Relaxed point defects in Ca2OSe (Pmmn)

Each is one defect in a periodic cell, named by the atoms that it adds and removes. Nearby atoms may have rearranged, and its site needn't be the most stable one. Unless it was free, the lattice is the bulk crystal's, which may come from another functional.

Ca in place of one Se atom (Ca25O12Se11, charge -1, atomic moments summing to 0.4 μB), loosely relaxed in r2SCAN:
48
Lattice="-4.0034 9.2039 0 -4.0034 -4.602 -8.8825 -4.0034 -4.602 8.8825" pbc="T T T"
Ca -7.116 1.191 -7.488
Se -5.02 -1.13 -7.311
O -7.068 1.189 -5.188
Ca -7.067 -1.11 -4.956
Ca -7.104 3.467 -4.903
O -3.06 -3.432 -4.823
Ca -3.075 -1.127 -4.737
Ca -5.083 1.201 -3.959
Ca -5.24 -3.433 -3.925
Ca -9.025 1.178 -3.879
O -5.068 -5.738 -3.683
O -9.013 -1.132 -3.684
O -5.133 -1.1 -3.721
O -5.091 3.617 -3.65
Ca -6.521 5.589 -2.356
Se -6.996 1.076 -1.552
Se -2.971 1.173 -1.564
Se -10.995 1.163 -1.472
Ca -5.052 -5.758 -1.37
Se -7.111 -3.455 -1.449
Ca -5.005 -1.16 -1.424
Ca -9.034 -1.149 -1.41
Ca -0.913 -1.047 -1.386
Ca -4.855 3.263 -1.338
Ca -6.979 5.745 1.295
Ca -6.905 1.113 1.357
Ca -3.018 1.146 1.445
Ca -7.073 -8.001 1.493
Ca -7 -3.487 1.492
Se -5.012 -1.196 1.561
Se -9.033 -1.066 1.645
Se -0.994 -1.028 1.603
Se -4.965 3.406 1.566
Se -9.02 3.339 1.672
O -6.779 1.132 3.594
O -3.088 1.153 3.704
O -6.977 5.738 3.7
O -7.02 -3.444 3.771
Ca -3.034 -1.182 3.9
Ca -6.888 3.48 3.905
Ca -6.936 -1.176 4.008
Ca -8.797 1.197 4.36
Ca -4.959 -3.508 4.93
Ca -4.973 1.143 4.995
O -4.974 -1.196 5.179
O -8.951 3.359 5.171
Se -7.104 1.121 7.261
Ca -5.002 -1.165 7.454
